Relaxed structures from a DFT study of one Cu atom on free-standing pristine monolayer h-BN, at 4% biaxial tension

They can include metastable forms and reference structures, such as a clean host or a free molecule. Learned potentials proposed many of the starting structures, and made any amorphous part.

A slab (B36CuN36, net moment 1 μB), relaxed in r2SCAN+rVV10:
73
Lattice="15.5963 0 0 -7.7981 13.5068 0 0 0 14" pbc="T T F"
N 1.304 0.751 5.96
N 3.9 0.751 5.962
N 6.497 0.751 5.962
N 9.094 0.751 5.961
N 11.69 0.751 5.96
N 14.295 0.751 5.978
B 0.02 1.513 5.981
B 2.605 1.503 5.964
B 5.199 1.502 5.963
B 7.795 1.502 5.963
B 10.39 1.503 5.962
B 12.974 1.513 5.98
N 0.002 3.007 5.96
N 2.6 3.003 5.963
N 5.198 3.002 5.963
N 7.796 3.002 5.962
N 10.394 3.003 5.961
N 12.992 3.007 5.959
B -1.301 3.756 5.963
B 1.303 3.757 5.963
B 3.9 3.753 5.964
B 6.497 3.753 5.963
B 9.094 3.753 5.962
B 11.691 3.757 5.962
N -1.301 5.253 5.961
N 1.3 5.255 5.962
N 3.898 5.253 5.963
N 6.497 5.253 5.962
N 9.096 5.253 5.961
N 11.694 5.255 5.96
B -2.602 6.004 5.962
B -0.001 6.004 5.962
B 2.599 6.004 5.963
B 5.198 6.003 5.963
B 7.796 6.003 5.962
B 10.395 6.004 5.961
N -2.601 7.504 5.961
N -0.001 7.504 5.962
N 2.598 7.504 5.963
N 5.197 7.503 5.963
N 7.797 7.503 5.962
N 10.396 7.504 5.961
B -3.901 8.254 5.962
B -1.301 8.255 5.962
B 1.299 8.254 5.963
B 3.898 8.253 5.963
B 6.497 8.252 5.963
B 9.097 8.253 5.962
N -3.9 9.755 5.961
N -1.301 9.755 5.962
N 1.298 9.755 5.962
N 3.897 9.753 5.962
N 6.497 9.753 5.963
N 9.097 9.753 5.961
B -5.2 10.504 5.962
B -2.601 10.505 5.962
B -0.002 10.505 5.963
B 2.597 10.504 5.963
B 5.196 10.499 5.963
B 7.798 10.499 5.963
N -5.2 12.006 5.962
N -2.601 12.006 5.962
N -0.001 12.006 5.962
N 2.598 12.006 5.962
N 5.195 12.001 5.96
N 7.799 12.001 5.96
B 6.497 12.732 5.98
B -6.496 12.755 5.964
B -3.899 12.757 5.963
B -1.301 12.757 5.963
B 1.297 12.757 5.963
B 3.894 12.755 5.963
Cu 14.3 0.754 8.041

A slab (B36CuN36, net moment 1 μB), relaxed in r2SCAN+rVV10:
73
Lattice="15.5963 0 0 -7.7981 13.5068 0 0 0 14" pbc="T T F"
N 1.301 0.725 5.96
N 3.898 0.73 5.962
N 6.497 0.73 5.964
N 9.096 0.73 5.964
N 11.695 0.73 5.963
N 14.292 0.725 5.96
B -0.001 1.456 5.981
B 2.602 1.478 5.963
B 5.199 1.481 5.964
B 7.797 1.481 5.965
B 10.395 1.481 5.964
B 12.992 1.478 5.964
N -0.001 2.981 5.978
N 2.604 2.982 5.96
N 5.2 2.982 5.963
N 7.797 2.982 5.964
N 10.394 2.982 5.964
N 12.99 2.982 5.961
B -1.322 3.744 5.981
B 1.32 3.744 5.98
B 3.904 3.734 5.964
B 6.499 3.732 5.965
B 9.095 3.732 5.965
B 11.689 3.734 5.965
N -1.304 5.237 5.961
N 1.302 5.237 5.961
N 3.9 5.234 5.964
N 6.498 5.233 5.964
N 9.096 5.233 5.965
N 11.694 5.234 5.965
B -2.606 5.987 5.965
B -0.001 5.987 5.964
B 2.603 5.987 5.964
B 5.199 5.984 5.965
B 7.797 5.983 5.965
B 10.394 5.984 5.966
N -2.602 7.485 5.964
N -0.001 7.484 5.963
N 2.599 7.485 5.963
N 5.198 7.484 5.964
N 7.797 7.483 5.965
N 10.395 7.484 5.965
B -3.902 8.235 5.965
B -1.302 8.235 5.964
B 1.299 8.235 5.964
B 3.899 8.235 5.964
B 6.498 8.234 5.965
B 9.096 8.234 5.965
N -3.901 9.734 5.964
N -1.301 9.735 5.964
N 1.298 9.735 5.963
N 3.898 9.734 5.963
N 6.497 9.734 5.964
N 9.097 9.734 5.964
B -5.2 10.483 5.965
B -2.601 10.485 5.964
B -0.001 10.485 5.964
B 2.598 10.485 5.964
B 5.197 10.483 5.964
B 7.797 10.483 5.965
N -5.199 11.984 5.963
N -2.601 11.986 5.964
N -0.001 11.986 5.964
N 2.598 11.986 5.963
N 5.197 11.984 5.963
N 7.797 11.983 5.963
B -6.498 12.729 5.964
B -3.9 12.735 5.964
B -1.301 12.736 5.964
B 1.298 12.736 5.964
B 3.897 12.735 5.964
B 6.495 12.729 5.964
Cu -0.001 2.966 8.04

A slab (B36CuN36, net moment 1 μB), relaxed in r2SCAN+rVV10:
73
Lattice="15.5963 0 0 -7.7981 13.5068 0 0 0 14" pbc="T T F"
N 1.289 0.756 5.978
N 3.895 0.756 5.96
N 6.49 0.756 5.963
N 9.087 0.756 5.964
N 11.685 0.756 5.963
N 14.28 0.756 5.96
B -0.032 1.518 5.98
B 2.61 1.518 5.98
B 5.195 1.508 5.964
B 7.789 1.507 5.964
B 10.386 1.507 5.964
B 12.98 1.508 5.964
N -0.014 3.012 5.96
N 2.592 3.012 5.96
N 5.191 3.008 5.963
N 7.789 3.007 5.964
N 10.386 3.007 5.964
N 12.984 3.008 5.964
B -1.315 3.762 5.964
B 1.289 3.761 5.964
B 3.894 3.762 5.964
B 6.49 3.758 5.964
B 9.087 3.758 5.964
B 11.685 3.758 5.965
N -1.312 5.26 5.963
N 1.289 5.258 5.962
N 3.89 5.26 5.963
N 6.489 5.258 5.964
N 9.087 5.258 5.964
N 11.686 5.258 5.964
B -2.611 6.009 5.964
B -0.011 6.01 5.964
B 2.59 6.01 5.964
B 5.19 6.009 5.964
B 7.788 6.008 5.964
B 10.387 6.008 5.964
N -2.61 7.509 5.964
N -0.01 7.509 5.964
N 2.589 7.509 5.964
N 5.189 7.509 5.964
N 7.788 7.508 5.964
N 10.387 7.508 5.964
B -3.909 8.258 5.964
B -1.31 8.259 5.964
B 1.289 8.26 5.964
B 3.889 8.259 5.964
B 6.488 8.258 5.964
B 9.088 8.257 5.964
N -3.909 9.758 5.963
N -1.31 9.76 5.963
N 1.289 9.76 5.964
N 3.889 9.76 5.964
N 6.487 9.758 5.963
N 9.088 9.758 5.963
B -5.207 10.504 5.964
B -2.609 10.509 5.964
B -0.01 10.51 5.964
B 2.589 10.51 5.964
B 5.188 10.509 5.964
B 7.786 10.504 5.964
N -5.206 12.006 5.96
N -2.609 12.011 5.962
N -0.01 12.011 5.963
N 2.589 12.011 5.964
N 5.188 12.011 5.962
N 7.785 12.006 5.96
B -6.509 12.737 5.98
B -3.906 12.76 5.963
B -1.309 12.762 5.964
B 1.289 12.762 5.964
B 3.887 12.762 5.964
B 6.485 12.76 5.964
Cu 1.297 0.751 8.04

A slab (B36CuN36, net moment 1 μB), relaxed in r2SCAN+rVV10:
73
Lattice="15.5963 0 0 -7.7981 13.5068 0 0 0 14" pbc="T T F"
Cu 1.308 0.747 5.962
N 1.3 0.749 8.022
N 3.906 0.749 8.038
N 6.501 0.749 8.033
N 9.098 0.749 8.031
N 11.696 0.749 8.032
N 14.291 0.749 8.037
B -0.021 1.511 8.02
B 2.622 1.511 8.018
B 5.206 1.501 8.034
B 7.8 1.5 8.032
B 10.396 1.5 8.032
B 12.991 1.501 8.033
N -0.003 3.005 8.038
N 2.603 3.005 8.037
N 5.201 3.001 8.034
N 7.8 3 8.034
N 10.397 3 8.035
N 12.995 3.001 8.036
B -1.304 3.755 8.035
B 1.3 3.755 8.033
B 3.905 3.755 8.033
B 6.501 3.751 8.034
B 9.098 3.751 8.034
B 11.696 3.751 8.035
N -1.301 5.253 8.035
N 1.3 5.252 8.032
N 3.901 5.253 8.032
N 6.5 5.251 8.035
N 9.098 5.251 8.036
N 11.697 5.251 8.036
B -2.6 6.002 8.034
B 0 6.002 8.032
B 2.601 6.003 8.03
B 5.201 6.002 8.032
B 7.799 6.001 8.035
B 10.398 6.001 8.035
N -2.599 7.502 8.034
N 0 7.502 8.031
N 2.6 7.502 8.028
N 5.2 7.502 8.032
N 7.799 7.501 8.035
N 10.398 7.501 8.035
B 9.099 8.25 8.034
B -3.898 8.25 8.033
B -1.299 8.252 8.031
B 1.3 8.253 8.028
B 3.9 8.252 8.028
B 6.499 8.25 8.033
N -3.898 9.751 8.034
N -1.299 9.753 8.031
N 1.3 9.753 8.027
N 3.9 9.753 8.028
N 6.498 9.751 8.034
N 9.099 9.75 8.035
B -5.197 10.497 8.034
B -2.598 10.502 8.032
B 0.001 10.503 8.028
B 2.6 10.503 8.027
B 5.199 10.502 8.03
B 7.797 10.497 8.034
N -5.195 11.999 8.038
N -2.598 12.004 8.034
N 0.001 12.004 8.029
N 2.6 12.004 8.028
N 5.199 12.004 8.032
N 7.796 11.999 8.038
B -6.497 12.73 8.019
B -3.895 12.752 8.034
B -1.298 12.755 8.031
B 1.3 12.755 8.028
B 3.898 12.755 8.029
B 6.495 12.752 8.033
